Relaxed structures: P-3m1 ZrS2(0001) on Fd-3m Si(111)

1 cell of ZrS2(0001) on 1 of Si(111), with [2-1-10] along [10-1]; the film is strained by +4.4% and +4.4% in the plane and −2.4% along its normal. The learned potential PET-MAD placed the film on the substrate, for up to three pairs of terminations. DFT then relaxed up to 6 Å on each side of the interface, with the rest of the substrate held and the rest of the film rigid, and the same atoms of each slab alone.

The interface (1 H, 8 S, 16 Si and 4 Zr atoms), relaxed in r2SCAN+rVV10:
29
Lattice="3.8403 0 0 -1.9202 3.3258 0 0 0 60.48" pbc="T T F"
H 0.012 0.006 7.137
Si 0.009 0.004 8.63
Si 1.928 1.111 9.387
Si 1.929 1.112 11.736
Si 0.01 2.22 12.515
Si 0 2.217 14.862
Si 0 0 15.646
Si 0 0 17.998
Si 1.92 1.109 18.781
Si 1.92 1.109 21.133
Si 0 2.217 21.917
Si 0 2.217 24.269
Si 0 0 25.053
Si 3.832 0.005 27.405
Si 1.907 1.116 28.183
Si 1.896 1.122 30.542
Si -0.027 2.232 31.281
S -0.048 2.243 33.478
Zr 3.802 0.02 34.973
S 1.868 1.137 36.297
S -0.023 2.222 39.259
Zr 3.817 0.006 40.628
S 1.897 1.114 41.997
S -0.023 2.222 44.972
Zr 3.817 0.006 46.342
S 1.897 1.114 47.71
S -0.027 2.214 50.66
Zr 1.891 3.316 52.025
S 1.898 1.107 53.387

The strained slab of P-3m1 ZrS2(0001) alone (8 S and 4 Zr atoms), relaxed in r2SCAN+rVV10:
12
Lattice="3.8403 0 0 -1.9202 3.3258 0 0 0 33.6" pbc="T T F"
S -0.02 2.218 6.902
Zr 1.902 3.325 8.265
S 1.901 1.108 9.629
S -0.015 2.215 12.569
Zr 1.905 3.324 13.938
S 1.905 1.107 15.307
S -0.015 2.215 18.282
Zr 1.905 3.324 19.652
S 1.905 1.107 21.02
S -0.019 2.207 23.97
Zr 1.899 3.309 25.336
S 1.906 1.099 26.698
